Relaxed structures: F-43m LiZnN(110) on Fd-3m Si(110)

4 cells of LiZnN(110) on 3 of Si(110), with [1-10] along [1-1-2]; the film is strained by −3.2% and −3.2% in the plane and +2.0% along its normal. The learned potential PET-MAD placed the film on the substrate, for up to three pairs of terminations. DFT then relaxed up to 6 Å on each side of the interface, with the rest of the substrate held and the rest of the film rigid, and the same atoms of each slab alone.

The interface (6 H, 52 Li, 52 N, 72 Si and 52 Zn atoms), relaxed in r2SCAN+rVV10:
234
Lattice="3.8403 5.431 0 -7.6806 5.431 0 0 0 60.48" pbc="T T F"
H 0.008 2.223 7.403
H -5.749 4.58 7.402
H -1.909 4.58 7.402
H 1.932 4.58 7.402
H -3.832 7.654 7.403
H 0.008 7.654 7.403
Si 0.008 1.355 8.619
Si -5.753 5.451 8.618
Si -1.913 5.451 8.618
Si 1.927 5.451 8.618
Si -3.832 6.786 8.619
Si 0.008 6.786 8.619
Si -3.835 2.723 10.518
Si 0.006 2.723 10.518
Si -5.754 4.077 10.517
Si -1.914 4.077 10.517
Si 1.927 4.077 10.517
Si -3.835 8.154 10.518
Si 0.004 1.359 12.431
Si -5.758 5.435 12.432
Si -1.918 5.435 12.432
Si 1.922 5.435 12.432
Si -3.836 6.79 12.431
Si 0.004 6.79 12.431
Si -3.84 2.716 14.346
Si 0 2.716 14.346
Si -5.76 4.073 14.346
Si -1.92 4.073 14.346
Si 1.92 4.073 14.346
Si -3.84 8.146 14.346
Si 0 1.358 16.266
Si -5.76 5.431 16.266
Si -1.92 5.431 16.266
Si 1.92 5.431 16.266
Si -3.84 6.789 16.266
Si 0 6.789 16.266
Si -3.84 2.716 18.186
Si 0 2.716 18.186
Si -5.76 4.073 18.186
Si -1.92 4.073 18.186
Si 1.92 4.073 18.186
Si -3.84 8.146 18.186
Si 0 1.358 20.106
Si -5.76 5.431 20.106
Si -1.92 5.431 20.106
Si 1.92 5.431 20.106
Si -3.84 6.789 20.106
Si 0 6.789 20.106
Si -3.84 2.716 22.026
Si 0 2.716 22.026
Si -5.76 4.073 22.026
Si -1.92 4.073 22.026
Si 1.92 4.073 22.026
Si -3.84 8.146 22.026
Si 0 1.358 23.946
Si -5.76 5.431 23.946
Si -1.92 5.431 23.946
Si 1.92 5.431 23.946
Si -3.84 6.789 23.946
Si 0 6.789 23.946
Si 0.023 2.729 25.801
Si 1.917 4.079 25.832
Si -3.84 2.742 25.9
Si -1.894 4.069 25.852
Si -3.862 8.098 25.928
Si -1.941 9.472 25.901
Si 0.042 1.312 27.625
Si 1.897 5.544 27.651
Si -1.815 5.405 27.809
Si -3.866 6.644 27.844
Si -5.809 5.301 27.898
Si 0.035 6.974 27.938
Si 1.882 4.115 29.418
Si 0.104 2.615 29.487
Si -1.595 4.178 29.843
Zn -1.937 6.856 29.822
Si -4.167 7.961 29.809
Si -2.206 9.491 30.004
Si -3.652 2.915 30.229
Li 0.674 5.72 30.984
Zn 0.977 1.441 31.372
N -0.967 4.647 31.472
N -4.691 7.527 31.458
Li -1.103 2.534 31.616
Zn 2.759 4.366 31.59
N -6.578 4.797 31.551
Li -4.622 5.56 31.588
N 0.712 7.591 31.726
Li -2.877 8.068 31.895
Li -1.034 6.535 32.19
Zn -2.568 4.373 32.383
N -0.003 2.044 33.307
Zn 0.025 4.099 33.292
Li -5.666 8.107 33.27
Li -0.003 0.113 33.377
Zn -5.83 4.162 33.434
N 1.954 4.759 33.389
Zn 1.812 6.769 33.387
Li -0.139 8.19 33.428
N -3.962 4.795 33.526
N -1.963 7.602 33.524
Zn -3.643 6.7 33.663
Zn 0.935 1.434 35.124
N -2.894 2.048 35.12
Li -0.971 2.736 35.092
Zn 2.86 4.101 35.136
N -0.916 4.726 35.133
Zn -1.023 6.737 35.084
Zn -2.844 4.123 35.151
N -6.75 4.82 35.153
Li -4.859 5.443 35.223
Li 0.939 5.434 35.161
N -4.807 7.492 35.157
Li -2.862 8.239 35.212
Li -0.005 0.022 36.895
Zn -1.931 1.384 36.894
N 0.004 2.052 36.894
Li -3.846 2.737 36.895
Li 1.915 2.737 36.895
Zn -5.771 4.099 36.894
Zn -0.01 4.099 36.894
N -3.837 4.768 36.894
N 1.924 4.768 36.894
Li -1.925 5.453 36.895
Zn -3.851 6.815 36.894
N -1.916 7.483 36.894
Zn 0.95 1.384 38.647
N -2.876 2.052 38.647
Li -0.965 2.737 38.647
Zn -2.891 4.099 38.647
Zn 2.87 4.099 38.647
N -6.717 4.768 38.647
N -0.956 4.768 38.647
Li -4.806 5.453 38.647
Li 0.955 5.453 38.647
Zn -0.97 6.815 38.647
N -4.797 7.483 38.647
Li -2.885 8.168 38.647
Li -0.005 0.022 40.4
Zn -1.931 1.384 40.4
N 0.004 2.052 40.399
Li -3.846 2.737 40.4
Li 1.915 2.737 40.4
Zn -5.771 4.099 40.4
Zn -0.01 4.099 40.4
N -3.837 4.768 40.399
N 1.924 4.768 40.399
Li -1.925 5.453 40.4
Zn -3.851 6.815 40.4
N -1.916 7.483 40.399
Zn 0.95 1.384 42.152
N -2.876 2.052 42.152
Li -0.965 2.737 42.153
Zn -2.891 4.099 42.152
Zn 2.87 4.099 42.152
N -6.717 4.768 42.152
N -0.956 4.768 42.152
Li -4.806 5.453 42.153
Li 0.955 5.453 42.153
Zn -0.97 6.815 42.152
N -4.797 7.483 42.152
Li -2.885 8.168 42.153
Li -0.005 0.022 43.906
Zn -1.931 1.384 43.905
N 0.004 2.052 43.905
Li -3.846 2.737 43.906
Li 1.915 2.737 43.906
Zn -5.771 4.099 43.905
Zn -0.01 4.099 43.905
N -3.837 4.768 43.905
N 1.924 4.768 43.905
Li -1.925 5.453 43.906
Zn -3.851 6.815 43.905
N -1.916 7.483 43.905
Zn 0.95 1.384 45.658
N -2.876 2.052 45.658
Li -0.965 2.737 45.658
Zn -2.891 4.099 45.658
Zn 2.87 4.099 45.658
N -6.717 4.768 45.658
N -0.956 4.768 45.658
Li -4.806 5.453 45.658
Li 0.955 5.453 45.658
Zn -0.97 6.815 45.658
N -4.797 7.483 45.658
Li -2.885 8.168 45.658
Li -0.005 0.022 47.411
Zn -1.931 1.384 47.411
N 0.004 2.052 47.41
Li -3.846 2.737 47.411
Li 1.915 2.737 47.411
Zn -5.771 4.099 47.411
Zn -0.01 4.099 47.411
N -3.837 4.768 47.41
N 1.924 4.768 47.41
Li -1.925 5.453 47.411
Zn -3.851 6.815 47.411
N -1.916 7.483 47.41
N -2.867 2.046 49.148
Zn -2.866 4.082 49.105
N -6.708 4.761 49.148
N -0.947 4.761 49.148
Zn -6.707 6.798 49.105
Zn -0.946 6.798 49.105
N -4.788 7.477 49.148
Zn -4.787 9.513 49.105
Li -0.948 2.724 49.205
Li -4.788 5.439 49.205
Li 0.972 5.439 49.205
Li -2.868 8.155 49.205
Li -0.023 0.034 50.77
Li -3.863 2.749 50.77
Li 1.897 2.749 50.77
Li -1.943 5.465 50.77
N 0.005 2.05 50.887
N -3.835 4.766 50.887
N 1.925 4.766 50.887
N -1.915 7.481 50.887
Zn -1.933 1.384 51.042
Zn -5.773 4.099 51.042
Zn -0.012 4.099 51.042
Zn -3.853 6.815 51.042
Zn -2.77 4.013 52.403
Zn -6.611 6.728 52.403
Zn -0.85 6.729 52.403
Zn -4.69 9.444 52.403
N -2.906 2.072 52.66
N -6.746 4.787 52.66
N -0.985 4.787 52.66
N -4.826 7.503 52.66
Li -1.055 2.802 53.208
Li -4.895 5.517 53.208
Li 0.866 5.517 53.208
Li -2.975 8.233 53.208

The strained slab of F-43m LiZnN(110) alone (52 Li, 52 N and 52 Zn atoms), relaxed in r2SCAN+rVV10:
156
Lattice="3.8403 5.431 0 -7.6806 5.431 0 0 0 35.84" pbc="T T F"
Li -4.927 5.547 6.848
Li -1.085 2.83 6.854
Li 0.837 5.546 6.855
Li -3.003 8.261 6.856
N -2.942 2.108 7.392
N -6.782 4.823 7.391
N -1.022 4.822 7.391
N -4.862 7.538 7.391
Zn -2.806 4.048 7.662
Zn -6.646 6.763 7.662
Zn -0.886 6.763 7.661
Zn -4.726 9.478 7.661
Zn -1.968 1.419 9.022
Zn -5.808 4.135 9.021
Zn -0.048 4.134 9.021
Zn -3.889 6.849 9.021
N -0.035 2.089 9.175
N -3.875 4.804 9.176
N 1.885 4.804 9.174
N -1.956 7.52 9.174
Li -0.067 0.074 9.296
Li -3.907 2.79 9.295
Li 1.854 2.79 9.296
Li -1.987 5.506 9.297
N -2.909 2.084 10.918
Li -0.99 2.765 10.856
N -6.75 4.8 10.918
N -0.989 4.8 10.918
Li -4.831 5.48 10.856
Li 0.929 5.48 10.856
N -4.83 7.516 10.918
Li -2.911 8.195 10.855
Zn 0.934 1.403 10.973
Zn -2.907 4.119 10.973
Zn 2.854 4.119 10.973
Zn -0.986 6.835 10.973
Li -0.047 0.06 12.664
Zn -1.972 1.422 12.663
N -0.038 2.091 12.663
Li -3.887 2.776 12.664
Li 1.873 2.776 12.664
Zn -5.813 4.138 12.663
Zn -0.052 4.138 12.663
N -3.878 4.806 12.663
N 1.882 4.806 12.663
Li -1.967 5.491 12.664
Zn -3.892 6.853 12.663
N -1.958 7.522 12.663
Zn 0.908 1.422 14.416
N -2.918 2.091 14.416
Li -1.007 2.776 14.416
Zn -2.932 4.138 14.416
Zn 2.828 4.138 14.416
N -6.759 4.806 14.416
N -0.998 4.806 14.416
Li -4.847 5.491 14.416
Li 0.913 5.491 14.416
Zn -1.012 6.853 14.416
N -4.838 7.522 14.416
Li -2.927 8.207 14.416
Li -0.047 0.06 16.169
Zn -1.972 1.422 16.169
N -0.038 2.091 16.169
Li -3.887 2.776 16.169
Li 1.873 2.776 16.169
Zn -5.813 4.138 16.169
Zn -0.052 4.138 16.169
N -3.878 4.806 16.169
N 1.882 4.806 16.169
Li -1.967 5.491 16.169
Zn -3.892 6.853 16.169
N -1.958 7.522 16.169
Zn 0.908 1.422 17.921
N -2.918 2.091 17.921
Li -1.007 2.776 17.922
Zn -2.932 4.138 17.921
Zn 2.828 4.138 17.921
N -6.759 4.806 17.921
N -0.998 4.806 17.921
Li -4.847 5.491 17.922
Li 0.913 5.491 17.922
Zn -1.012 6.853 17.921
N -4.838 7.522 17.921
Li -2.927 8.207 17.922
Li -0.047 0.06 19.675
Zn -1.972 1.422 19.674
N -0.038 2.091 19.674
Li -3.887 2.776 19.675
Li 1.873 2.776 19.675
Zn -5.813 4.138 19.674
Zn -0.052 4.138 19.674
N -3.878 4.806 19.674
N 1.882 4.806 19.674
Li -1.967 5.491 19.675
Zn -3.892 6.853 19.674
N -1.958 7.522 19.674
Zn 0.908 1.422 21.427
N -2.918 2.091 21.427
Li -1.007 2.776 21.428
Zn -2.932 4.138 21.427
Zn 2.828 4.138 21.427
N -6.759 4.806 21.427
N -0.998 4.806 21.427
Li -4.847 5.491 21.428
Li 0.913 5.491 21.428
Zn -1.012 6.853 21.427
N -4.838 7.522 21.427
Li -2.927 8.207 21.428
Li -0.047 0.06 23.18
Zn -1.972 1.422 23.18
N -0.038 2.091 23.18
Li -3.887 2.776 23.18
Li 1.873 2.776 23.18
Zn -5.813 4.138 23.18
Zn -0.052 4.138 23.18
N -3.878 4.806 23.18
N 1.882 4.806 23.18
Li -1.967 5.491 23.18
Zn -3.892 6.853 23.18
N -1.958 7.522 23.18
Zn 0.932 1.405 24.874
N -2.909 2.085 24.917
Zn -2.908 4.121 24.874
Zn 2.852 4.121 24.874
N -6.75 4.8 24.917
N -0.989 4.8 24.917
Zn -0.988 6.836 24.874
N -4.829 7.516 24.917
Li -0.99 2.763 24.975
Li -4.83 5.478 24.975
Li 0.93 5.478 24.975
Li -2.91 8.194 24.975
Li -0.065 0.072 26.539
Li -3.905 2.788 26.539
Li 1.855 2.788 26.539
Li -1.985 5.503 26.539
N -0.037 2.089 26.656
N -3.877 4.805 26.656
N 1.883 4.805 26.656
N -1.957 7.52 26.656
Zn -1.975 1.423 26.811
Zn -5.815 4.138 26.811
Zn -0.054 4.138 26.811
Zn -3.895 6.854 26.811
Zn -2.812 4.052 28.172
Zn -6.652 6.767 28.172
Zn -0.892 6.767 28.172
Zn -4.732 9.483 28.172
N -2.947 2.111 28.429
N -6.788 4.826 28.429
N -1.027 4.826 28.429
N -4.867 7.542 28.429
Li -1.096 2.84 28.978
Li -4.937 5.556 28.978
Li 0.824 5.556 28.978
Li -3.017 8.271 28.978
